Relaxed structures from a DFT study of AlMe3 adsorbed on α-cristobalite SiO2(101) with 4.9 NH2 per nm²

They can include metastable forms and reference structures, such as a clean host or a free molecule. Learned potentials proposed many of the starting structures, and made any amorphous part.

A slab (AlC3H33N8O56Si32), relaxed in r2SCAN+rVV10 with the first 40 atoms held:
133
Lattice="12.8567 0 0 -2.0524 12.6918 0 0 0 30" pbc="T T F"
H 7.08 2.814 5
H 3.353 5.987 5
H -0.375 9.16 5
H 8.755 12.333 5
H 1.73 0.184 5.474
H 10.859 3.357 5.474
H 7.132 6.53 5.474
H 3.405 9.703 5.474
O 5.86 1.102 6.332
O 2.133 4.275 6.332
O 11.262 7.448 6.332
O 7.535 10.621 6.332
Si 6.589 2.542 6.355
Si 2.862 5.715 6.355
Si -0.866 8.888 6.355
Si 8.264 12.061 6.355
Si 2.254 0.294 6.843
O 9.267 0.518 6.773
Si 11.383 3.467 6.843
O 5.539 3.691 6.773
Si 7.656 6.64 6.843
O 1.812 6.864 6.773
Si 3.929 9.813 6.843
O 10.941 10.037 6.773
O 0 2.816 6.898
O 9.129 5.989 6.898
O 5.402 9.162 6.898
O 1.675 12.335 6.898
Si 5.232 0.017 7.345
O 2.383 1.84 7.29
Si 1.505 3.19 7.345
O 11.512 5.013 7.29
Si 10.634 6.363 7.345
O 7.785 8.186 7.29
Si 6.907 9.536 7.345
O 4.058 11.358 7.29
O 7.806 2.577 7.414
O 4.078 5.75 7.414
O 0.351 8.923 7.414
O 9.48 12.096 7.414
Si 9.104 1.72 7.848
Si 5.374 4.891 7.849
Si 10.78 11.241 7.847
O 10.408 2.674 7.866
O 6.681 5.842 7.865
Si 1.651 8.065 7.854
O 2.954 9.021 7.865
O -0.773 12.193 7.864
O 5.26 0.66 8.819
O 1.544 3.82 8.828
O 10.633 6.976 8.842
O 6.959 10.169 8.828
O 8.898 1.142 9.341
O 5.142 4.31 9.336
O 10.585 10.668 9.341
O 1.474 7.502 9.361
Si 4.642 0.433 10.285
O 0.141 2.195 10.336
Si 0.94 3.6 10.303
Si 10.061 6.727 10.33
O 5.64 8.433 10.274
Si 6.345 9.886 10.287
O 1.819 11.705 10.32
O 9.296 5.304 10.377
O 3.629 1.63 10.639
O -0.065 4.817 10.636
O 5.264 11.043 10.623
O 9.04 7.915 10.736
Si 9.471 1.278 10.848
Si 5.738 4.464 10.832
Si -1.718 10.862 10.849
O 7.204 3.799 10.9
Si 2.016 7.687 10.877
O 10.949 0.65 10.957
O -0.251 10.207 11.002
O 3.493 7.059 11.051
O 9.559 2.818 11.33
O 5.875 6.018 11.258
O 2.116 9.242 11.306
O -1.584 12.415 11.274
O 5.866 0.456 11.35
Si 12.456 1.087 11.386
O 2.13 3.615 11.397
Si 8.7 4.191 11.397
O 11.266 6.775 11.405
Si 5.038 7.403 11.376
O 7.511 9.956 11.407
Si 1.269 10.619 11.392
Si 5.089 12.229 11.709
O 8.479 0.426 11.808
Si 3.438 2.748 11.808
Si -0.273 5.921 11.811
Si 8.833 9.105 11.817
O 10.113 10.098 11.835
O 4.752 3.696 11.861
O 1.022 6.895 11.88
N 5.195 8.138 12.918
N 1.525 11.295 12.941
N -0.214 1.728 12.953
N 8.814 4.8 12.99
H -0.409 2.716 13.087
H 1.286 12.276 13.077
H 8.327 5.673 13.157
N 3.205 2.002 13.318
N -0.524 5.176 13.318
H 6.149 8.151 13.274
H 5.017 10.524 13.274
H 3.687 11.458 13.324
N 4.715 11.505 13.261
N 8.526 8.423 13.357
H 2.245 1.912 13.628
H 11.372 5.082 13.624
H 4.581 7.789 13.642
H 12.286 1.196 13.734
H 8.557 4.138 13.716
H 9.252 7.808 13.704
H 1.244 10.763 13.754
H 6.92 1.997 13.875
H 3.833 2.202 14.08
H 0.1 5.356 14.087
H 8.314 9.104 14.081
H 8.648 1.853 14.186
H 7.712 11.42 14.174
C 7.659 1.621 14.595
Al 5.433 12.362 14.966
C 7.137 11.344 15.107
H 6.931 10.281 15.291
H 7.532 2.205 15.513
H 7.796 11.676 15.915
H 3.038 12.342 15.966
C 3.995 11.878 16.238
H 3.818 10.796 16.285
H 4.208 12.198 17.263

A slab (AlC3H33N8O56Si32), relaxed in r2SCAN+rVV10 with the first 40 atoms held:
133
Lattice="12.8567 0 0 -2.0524 12.6918 0 0 0 30" pbc="T T F"
H 7.08 2.814 5
H 3.353 5.987 5
H -0.375 9.16 5
H 8.755 12.333 5
H 1.73 0.184 5.474
H 10.859 3.357 5.474
H 7.132 6.53 5.474
H 3.405 9.703 5.474
O 5.86 1.102 6.332
O 2.133 4.275 6.332
O 11.262 7.448 6.332
O 7.535 10.621 6.332
Si 6.589 2.542 6.355
Si 2.862 5.715 6.355
Si -0.866 8.888 6.355
Si 8.264 12.061 6.355
Si 2.254 0.294 6.843
O 9.267 0.518 6.773
Si 11.383 3.467 6.843
O 5.539 3.691 6.773
Si 7.656 6.64 6.843
O 1.812 6.864 6.773
Si 3.929 9.813 6.843
O 10.941 10.037 6.773
O 0 2.816 6.898
O 9.129 5.989 6.898
O 5.402 9.162 6.898
O 1.675 12.335 6.898
Si 5.232 0.017 7.345
O 2.383 1.84 7.29
Si 1.505 3.19 7.345
O 11.512 5.013 7.29
Si 10.634 6.363 7.345
O 7.785 8.186 7.29
Si 6.907 9.536 7.345
O 4.058 11.358 7.29
O 7.806 2.577 7.414
O 4.078 5.75 7.414
O 0.351 8.923 7.414
O 9.48 12.096 7.414
Si 9.104 1.72 7.848
Si 5.374 4.891 7.849
Si 10.78 11.241 7.847
O 10.408 2.674 7.866
O 6.681 5.842 7.865
Si 1.651 8.065 7.855
O 2.954 9.021 7.865
O -0.773 12.193 7.864
O 5.261 0.659 8.82
O 1.544 3.82 8.828
O 10.635 6.976 8.842
O 6.958 10.169 8.828
O 8.899 1.142 9.341
O 5.142 4.311 9.336
O 10.586 10.668 9.341
O 1.475 7.503 9.362
Si 4.643 0.431 10.286
O 0.14 2.196 10.338
Si 0.94 3.6 10.303
Si 10.062 6.728 10.329
O 5.64 8.432 10.274
Si 6.345 9.885 10.288
O 1.817 11.704 10.319
O 9.295 5.305 10.375
O 3.63 1.629 10.639
O -0.065 4.817 10.637
O 5.264 11.041 10.627
O 9.041 7.916 10.733
Si 9.471 1.279 10.847
Si 5.738 4.464 10.832
Si -1.718 10.862 10.849
O 7.204 3.799 10.899
Si 2.016 7.687 10.878
O 10.948 0.65 10.957
O -0.252 10.206 11.002
O 3.493 7.059 11.053
O 9.56 2.82 11.328
O 5.875 6.018 11.259
O 2.116 9.242 11.306
O -1.583 12.416 11.273
O 5.864 0.451 11.353
Si 12.456 1.087 11.387
O 2.131 3.614 11.396
Si 8.7 4.192 11.396
O 11.265 6.774 11.405
Si 5.039 7.403 11.377
O 7.512 9.954 11.407
Si 1.269 10.619 11.392
Si 5.091 12.229 11.711
O 8.478 0.429 11.807
Si 3.438 2.748 11.808
Si -0.274 5.921 11.811
Si 8.834 9.104 11.816
O 10.112 10.099 11.835
O 4.752 3.696 11.861
O 1.021 6.896 11.881
N 5.197 8.139 12.918
N 1.522 11.296 12.941
N -0.216 1.726 12.954
N 8.814 4.803 12.988
H -0.41 2.715 13.088
H 1.284 12.277 13.074
H 8.327 5.677 13.153
N 3.204 2.002 13.318
N -0.525 5.177 13.319
H 6.152 8.151 13.273
H 5.024 10.526 13.279
H 3.702 11.468 13.345
N 4.729 11.508 13.269
N 8.531 8.418 13.355
H 2.244 1.913 13.628
H 11.371 5.083 13.624
H 4.584 7.79 13.643
H 12.28 1.194 13.734
H 8.555 4.142 13.714
H 9.256 7.799 13.696
H 1.235 10.766 13.752
H 6.925 1.994 13.871
H 3.831 2.204 14.081
H 0.098 5.357 14.089
H 8.33 9.1 14.081
H 7.755 11.443 14.097
H 8.655 1.881 14.181
C 7.67 1.63 14.591
C 7.213 11.381 15.05
Al 5.487 12.367 14.958
H 7.03 10.32 15.267
H 7.534 2.212 15.51
H 7.892 11.742 15.828
H 3.128 12.289 16.044
H 3.955 10.761 16.322
C 4.105 11.846 16.275
H 4.349 12.165 17.294

A slab (AlC3H33N8O56Si32), relaxed in r2SCAN+rVV10 with the first 40 atoms held:
133
Lattice="12.8567 0 0 -2.0524 12.6918 0 0 0 30" pbc="T T F"
H 7.08 2.814 5
H 3.353 5.987 5
H -0.375 9.16 5
H 8.755 12.333 5
H 1.73 0.184 5.474
H 10.859 3.357 5.474
H 7.132 6.53 5.474
H 3.405 9.703 5.474
O 5.86 1.102 6.332
O 2.133 4.275 6.332
O 11.262 7.448 6.332
O 7.535 10.621 6.332
Si 6.589 2.542 6.355
Si 2.862 5.715 6.355
Si -0.866 8.888 6.355
Si 8.264 12.061 6.355
Si 2.254 0.294 6.843
O 9.267 0.518 6.773
Si 11.383 3.467 6.843
O 5.539 3.691 6.773
Si 7.656 6.64 6.843
O 1.812 6.864 6.773
Si 3.929 9.813 6.843
O 10.941 10.037 6.773
O 0 2.816 6.898
O 9.129 5.989 6.898
O 5.402 9.162 6.898
O 1.675 12.335 6.898
Si 5.232 0.017 7.345
O 2.383 1.84 7.29
Si 1.505 3.19 7.345
O 11.512 5.013 7.29
Si 10.634 6.363 7.345
O 7.785 8.186 7.29
Si 6.907 9.536 7.345
O 4.058 11.358 7.29
O 7.806 2.577 7.414
O 4.078 5.75 7.414
O 0.351 8.923 7.414
O 9.48 12.096 7.414
Si 5.374 4.892 7.847
Si 1.653 8.067 7.848
Si 10.779 11.24 7.848
Si 9.103 1.718 7.852
O 10.407 2.673 7.865
O 6.679 5.845 7.867
O 2.956 9.021 7.864
O -0.774 12.192 7.864
O 5.257 0.649 8.827
O 1.538 3.826 8.824
O 10.651 6.976 8.842
O 6.953 10.163 8.828
O 8.9 1.142 9.348
O 5.14 4.324 9.34
O 1.478 7.499 9.347
O 10.579 10.667 9.343
Si 4.653 0.418 10.303
O 0.151 2.175 10.321
Si 0.935 3.591 10.298
O 9.261 5.301 10.318
Si 10.051 6.711 10.315
O 5.569 8.492 10.303
Si 6.326 9.929 10.289
O 1.803 11.702 10.329
O -0.085 4.792 10.644
O 5.289 11.114 10.616
O 3.641 1.623 10.657
O 9.028 7.905 10.7
Si 5.731 4.465 10.836
Si 9.466 1.286 10.858
O 7.195 3.802 10.908
Si 1.996 7.689 10.866
Si -1.722 10.846 10.852
O 10.944 0.654 10.972
O -0.257 10.188 10.997
O 3.475 7.053 11.051
O 9.573 2.838 11.311
O 5.877 6.03 11.263
Si 5.016 7.389 11.349
O 2.122 9.241 11.298
O -1.598 12.397 11.29
O 5.857 0.422 11.381
Si 12.459 1.081 11.383
O 2.131 3.614 11.382
Si 8.702 4.198 11.368
O 11.221 6.724 11.427
O 7.509 9.955 11.395
Si 1.261 10.614 11.399
Si 3.436 2.751 11.812
Si -0.29 5.903 11.814
O 0.975 6.913 11.834
Si 8.823 9.087 11.786
O 10.106 10.073 11.836
Si 5.101 12.232 11.788
O 8.474 0.482 11.856
O 4.742 3.713 11.865
N -0.191 1.742 12.939
N 8.826 4.832 12.951
N 5.258 8.016 12.976
N 1.488 11.266 12.955
H -0.367 2.734 13.073
H 6.277 8.067 13.131
H 4.938 8.989 13.055
H 1.316 12.257 13.101
H 8.196 5.601 13.155
N 3.203 2.025 13.333
N -0.459 5.179 13.341
N 8.481 8.357 13.3
N 4.851 11.451 13.281
H 2.23 1.922 13.602
H 2.817 5.576 13.624
H 9.125 7.629 13.587
H 3.878 11.357 13.555
H 12.345 1.218 13.739
H 8.714 4.156 13.696
H 11.472 5.161 13.746
H 1.182 10.733 13.757
H 0.259 5.356 14.03
H 3.752 2.369 14.107
H 8.333 8.977 14.086
H 5.427 11.68 14.076
H 6.123 4.998 14.18
H 2.08 7.043 14.264
C 2.862 6.3 14.445
Al 4.658 7.087 14.715
C 6.093 5.745 14.982
H 7.092 6.189 15.064
H 2.588 5.763 15.363
H 3.979 9.427 15.639
H 5.932 5.189 15.913
C 4.726 8.67 15.909
H 5.701 9.172 15.89
H 4.536 8.412 16.956

A slab (H24N8O56Si32), relaxed in r2SCAN+rVV10 with the first 40 atoms held:
120
Lattice="12.8567 0 0 -2.0524 12.6918 0 0 0 26" pbc="T T F"
H 7.08 2.814 5
H 3.353 5.987 5
H -0.375 9.16 5
H 8.755 12.333 5
H 1.73 0.184 5.474
H 10.859 3.357 5.474
H 7.132 6.53 5.474
H 3.405 9.703 5.474
O 5.86 1.102 6.332
O 2.133 4.275 6.332
O 11.262 7.448 6.332
O 7.535 10.621 6.332
Si 6.589 2.542 6.355
Si 2.862 5.715 6.355
Si -0.866 8.888 6.355
Si 8.264 12.061 6.355
Si 2.254 0.294 6.843
O 9.267 0.518 6.773
Si 11.383 3.467 6.843
O 5.539 3.691 6.773
Si 7.656 6.64 6.843
O 1.812 6.864 6.773
Si 3.929 9.813 6.843
O 10.941 10.037 6.773
O 0 2.816 6.898
O 9.129 5.989 6.898
O 5.402 9.162 6.898
O 1.675 12.335 6.898
Si 5.232 0.017 7.345
O 2.383 1.84 7.29
Si 1.505 3.19 7.345
O 11.512 5.013 7.29
Si 10.634 6.363 7.345
O 7.785 8.186 7.29
Si 6.907 9.536 7.345
O 4.058 11.358 7.29
O 7.806 2.577 7.414
O 4.078 5.75 7.414
O 0.351 8.923 7.414
O 9.48 12.096 7.414
Si 5.373 4.89 7.844
Si 10.778 11.241 7.845
Si 9.103 1.719 7.85
O 10.408 2.674 7.865
O 6.68 5.842 7.866
Si 1.651 8.065 7.854
O 2.954 9.02 7.865
O -0.773 12.192 7.865
O 5.269 0.654 8.823
O 1.544 3.829 8.824
O 10.656 6.988 8.835
O 6.952 10.156 8.836
O 8.9 1.149 9.346
O 5.139 4.289 9.323
O 10.569 10.67 9.338
O 1.474 7.499 9.359
Si 4.669 0.437 10.3
O 0.148 2.192 10.323
Si 0.941 3.6 10.296
O 9.277 5.323 10.329
Si 10.062 6.736 10.309
O 5.605 8.49 10.333
Si 6.337 9.932 10.311
O 1.833 11.713 10.336
O 3.647 1.642 10.631
O -0.073 4.809 10.638
O 5.322 11.135 10.644
O 9.045 7.929 10.7
Si 5.738 4.469 10.811
Si -1.713 10.86 10.836
Si 9.465 1.297 10.854
O 7.204 3.799 10.896
Si 2.014 7.688 10.875
O 10.945 0.663 10.963
O -0.248 10.202 10.956
O 3.485 7.049 11.055
O 5.889 6.032 11.188
O 9.585 2.854 11.302
O 2.11 9.241 11.305
O -1.587 12.412 11.27
O 5.868 0.475 11.38
Si 12.458 1.088 11.373
O 2.131 3.62 11.389
Si 8.705 4.208 11.355
O 11.248 6.762 11.407
Si 5.03 7.399 11.385
O 7.527 9.965 11.419
Si 1.264 10.62 11.386
Si 3.446 2.76 11.794
Si -0.28 5.92 11.803
Si 8.846 9.106 11.792
O 10.131 10.091 11.838
Si 5.096 12.263 11.805
O 8.475 0.51 11.856
O 4.751 3.723 11.858
O 1.009 6.899 11.874
N -0.199 1.739 12.939
N 8.827 4.852 12.942
N 1.435 11.28 12.948
N 5.186 8.012 12.97
H -0.396 2.728 13.063
H 8.316 5.715 13.092
H 1.25 12.272 13.073
N 3.195 2.025 13.308
N -0.529 5.182 13.318
H 6.133 8.032 13.334
N 8.573 8.368 13.322
N 4.762 11.614 13.336
H 3.772 11.414 13.453
H 2.232 1.944 13.61
H 11.367 5.103 13.625
H 9.321 7.749 13.614
H 5.282 10.784 13.59
H 12.289 1.215 13.719
H 8.596 4.208 13.688
H 4.555 7.649 13.669
H 1.096 10.756 13.74
H 3.827 2.198 14.071
H 0.1 5.369 14.082
H 8.39 9.009 14.084
